Relaxed point defects in NaLiSnTe2 (Pnma)

Each is one defect in a periodic cell, named by the atoms that it adds and removes. Nearby atoms may have rearranged, and its site needn't be the most stable one. Unless it was free, the lattice is the bulk crystal's, which may come from another functional.

One interstitial H atom (HLi16Na16Sn16Te32, charge +1), loosely relaxed in r2SCAN+rVV10:
81
Lattice="0 8.9645 -7.5443 0 -8.9645 -7.5443 -17.1185 0 0" pbc="T T T"
Te -13.83 1.107 -13.521
Te -9.15 -1.131 -13.252
Te -0.606 -1.107 -13.194
Te -5.248 1.115 -12.887
Li -7.902 1.104 -12.256
Li -7.916 -3.364 -12.227
Na -11.199 -3.361 -11.98
Na -11.189 1.089 -12
Sn -15.053 -1.086 -11.809
Sn -15.064 3.263 -11.816
Sn -2.114 -3.359 -10.882
Sn -2.018 1.127 -10.852
Na -5.876 -1.117 -10.652
Na -5.876 3.361 -10.657
Li -9.167 -1.129 -10.429
Li -9.16 3.338 -10.422
Te -11.832 -5.597 -9.746
Te -11.81 -1.123 -9.732
Te -11.807 3.306 -9.732
Te -16.502 5.672 -9.57
Te -16.505 -3.399 -9.526
Te -7.949 -3.363 -9.397
Te -16.455 1.116 -9.424
Te -7.86 1.1 -9.433
Te -7.938 5.582 -9.396
Te -3.288 -5.605 -9.163
Te -3.24 -1.112 -9.145
Te -3.241 3.379 -9.144
Li -0.65 -5.624 -8.469
Li -0.601 -1.132 -8.506
Li -0.605 3.357 -8.515
Na -14.461 3.509 -8.268
Na -14.444 -5.647 -8.216
Na -14.434 -1.211 -8.196
Na -14.435 7.928 -8.2
Sn -10.624 -7.865 -8.037
Sn -10.601 -3.37 -8.043
Sn -10.457 1.072 -8.034
Sn -10.608 5.58 -8.049
H -13.168 1.811 -7.359
Sn -6.464 -5.622 -7.053
Sn -6.477 7.837 -7.055
Na -2.68 -3.363 -6.956
Sn -6.445 -1.13 -7.037
Sn -6.463 3.363 -7.047
Na -2.67 -7.842 -6.897
Na -2.667 1.121 -6.882
Na -2.679 5.621 -6.896
Li -16.494 -7.84 -6.674
Li -16.496 -3.425 -6.692
Li -16.465 5.669 -6.68
Li -16.465 1.113 -6.604
Te -13.843 5.642 -5.965
Te -13.884 -3.446 -5.922
Te -13.767 1.117 -5.929
Te -9.136 -5.621 -5.7
Te -0.621 -1.176 -5.689
Te -9.11 -1.133 -5.682
Te -9.127 3.347 -5.693
Te -0.579 3.413 -5.709
Te -0.62 -5.62 -5.639
Te -5.228 -3.374 -5.324
Te -5.255 1.12 -5.338
Te -5.263 5.6 -5.333
Li -7.895 -3.386 -4.678
Li -7.896 1.113 -4.677
Na -11.19 -3.391 -4.474
Na -11.122 1.121 -4.373
Sn -15.134 3.555 -4.201
Sn -15.253 -1.449 -4.143
Sn -2.191 -3.359 -3.373
Sn -2.093 1.13 -3.31
Na -5.938 -1.122 -3.111
Na -5.942 3.361 -3.108
Li -9.181 -1.146 -2.856
Li -9.182 3.363 -2.861
Te -11.833 -1.154 -2.215
Te -16.523 1.13 -1.95
Te -7.96 1.112 -1.853
Te -3.285 -1.114 -1.62
Li -0.651 -1.082 -0.928

One interstitial H atom (HLi16Na16Sn16Te32, charge -1), loosely relaxed in r2SCAN+rVV10:
81
Lattice="0 8.9645 -7.5443 0 -8.9645 -7.5443 -17.1185 0 0" pbc="T T T"
Te -13.833 1.125 -13.505
Te -9.217 -1.132 -13.197
Te -0.613 -1.111 -13.175
Te -5.03 1.124 -12.529
Li -7.916 -3.349 -12.26
Li -7.888 1.124 -12.287
Na -11.235 -3.362 -11.98
Na -11.19 1.12 -11.979
Sn -15.068 -1.108 -11.777
Sn -15.068 3.354 -11.775
Sn -2.083 -3.377 -10.844
Sn -2.098 1.12 -10.826
Na -5.929 -1.202 -10.575
Na -5.932 3.449 -10.578
Li -9.192 -1.132 -10.393
Li -9.191 3.38 -10.39
Te -11.876 -5.604 -9.791
Te -11.852 -1.132 -9.746
Te -11.849 3.374 -9.744
Te -16.501 -3.363 -9.457
Te -16.502 5.604 -9.457
Te -7.982 -3.406 -9.432
Te -16.449 1.122 -9.43
Te -7.965 1.123 -9.431
Te -7.983 5.655 -9.432
Te -3.254 -5.62 -9.127
Te -3.259 -1.133 -9.098
Te -3.262 3.372 -9.102
Li -0.617 -5.603 -8.454
Li -0.606 -1.113 -8.457
Li -0.608 3.355 -8.458
Li -0.616 7.845 -8.454
Na -14.443 -5.602 -8.199
Na -14.442 -1.096 -8.177
Na -14.442 3.336 -8.176
Na -14.443 7.846 -8.2
Sn -10.637 -7.843 -8.128
Sn -10.617 -3.36 -8.041
Sn -10.596 1.122 -8.043
Sn -10.615 5.608 -8.039
Sn -6.59 -6.005 -6.97
Sn -6.418 -1.207 -7.028
Sn -6.419 3.459 -7.029
Sn -6.59 8.255 -6.967
Na -2.674 -7.845 -6.904
Na -2.691 -3.378 -6.87
Na -2.644 1.121 -6.877
Na -2.69 5.615 -6.872
H -7.36 -7.84 -6.796
Li -16.481 -7.845 -6.631
Li -16.492 -3.367 -6.637
Li -16.461 1.12 -6.628
Li -16.492 5.609 -6.638
Te -13.849 -3.364 -5.964
Te -13.85 5.608 -5.967
Te -13.817 1.121 -5.93
Te -9.187 -1.163 -5.801
Te -9.191 3.411 -5.801
Te -9.223 -5.585 -5.65
Te -0.609 -5.614 -5.631
Te -0.596 -1.125 -5.632
Te -0.593 3.365 -5.632
Te -5.284 1.125 -5.38
Te -5.262 -3.326 -5.283
Te -5.259 5.574 -5.281
Li -7.966 1.125 -4.909
Li -7.917 -3.368 -4.716
Na -11.234 -3.36 -4.435
Na -11.176 1.119 -4.434
Sn -15.044 -1.127 -4.239
Sn -15.042 3.372 -4.24
Sn -2.083 -3.349 -3.299
Sn -2.04 1.12 -3.309
Na -5.885 -1.116 -3.107
Na -5.886 3.36 -3.109
Li -9.24 -1.16 -2.997
Li -9.241 3.408 -2.997
Te -11.875 -1.117 -2.246
Te -8.078 1.124 -2.162
Te -16.49 1.12 -1.911
Te -3.252 -1.106 -1.578

One interstitial H atom (HLi16Na16Sn16Te32, atomic moments summing to 0.6 μB), relaxed in r2SCAN+rVV10:
81
Lattice="0 8.9645 -7.5443 0 -8.9645 -7.5443 -17.1185 0 0" pbc="T T T"
Li -16.482 1.105 -14.151
Te -13.835 1.107 -13.504
Te -9.145 -1.13 -13.252
Te -0.605 -1.136 -13.143
Te -5.229 1.105 -12.99
Li -7.856 1.103 -12.294
Na -11.193 -3.357 -11.977
Na -11.185 1.105 -12.02
Sn -15.047 -1.136 -11.785
Sn -15.043 3.351 -11.785
Sn -2.085 -3.367 -10.809
Na -5.826 -1.172 -10.756
Sn -2.08 1.108 -10.807
Na -5.829 3.373 -10.733
Li -9.11 -1.081 -10.412
Li -9.111 3.29 -10.413
Te -11.842 -5.611 -9.772
Te -11.783 -1.084 -9.697
Te -11.783 3.295 -9.702
Te -7.628 1.106 -9.512
Te -7.95 -3.385 -9.45
Te -16.538 -3.347 -9.41
Te -16.523 1.11 -9.408
Te -16.538 5.565 -9.413
Te -7.951 5.592 -9.448
Te -3.289 -5.607 -9.107
Te -3.291 -1.122 -9.098
Te -3.295 3.338 -9.096
Li -0.641 -5.602 -8.423
Li -0.652 -1.121 -8.413
Li -0.652 3.341 -8.414
Li -0.639 7.815 -8.425
Na -14.448 -5.597 -8.188
Na -14.435 -1.076 -8.167
Na -14.434 3.321 -8.168
Na -14.446 7.801 -8.171
Sn -10.626 -7.862 -8.07
Sn -10.47 1.104 -8.097
Sn -10.594 -3.39 -8.042
Sn -10.599 5.598 -8.044
Sn -6.469 -5.603 -7.105
Sn -6.472 -1.121 -7.123
Sn -6.473 3.325 -7.118
Sn -6.473 7.814 -7.109
Na -2.604 -7.864 -6.913
Na -2.667 -3.368 -6.882
H -11.789 1.101 -6.866
Na -2.673 1.121 -6.888
Na -2.675 5.603 -6.888
Li -16.503 -3.361 -6.598
Li -16.592 1.109 -6.587
Li -16.5 5.577 -6.598
Te -13.861 -3.356 -5.933
Te -13.854 5.568 -5.921
Te -9.176 -1.116 -5.758
Te -14.031 1.11 -5.778
Te -9.178 3.327 -5.76
Te -9.143 -5.631 -5.709
Te -0.6 -5.619 -5.598
Te -0.693 -1.15 -5.584
Te -0.682 3.369 -5.585
Te -5.277 -3.374 -5.368
Te -5.289 1.099 -5.372
Te -5.279 5.579 -5.368
Li -7.929 -3.368 -4.73
Li -7.935 1.105 -4.716
Li -7.929 5.574 -4.73
Na -11.199 -3.411 -4.452
Na -11.258 1.116 -4.496
Sn -15.158 -1.162 -4.163
Sn -15.155 3.375 -4.159
Sn -2.086 -3.39 -3.27
Sn -2.091 1.108 -3.274
Na -5.89 -1.146 -3.135
Na -5.887 3.354 -3.126
Li -9.204 -1.131 -2.916
Li -9.198 3.337 -2.915
Te -11.851 -1.147 -2.23
Te -16.54 1.105 -1.876
Te -7.96 1.102 -1.899
Te -3.284 -1.143 -1.572
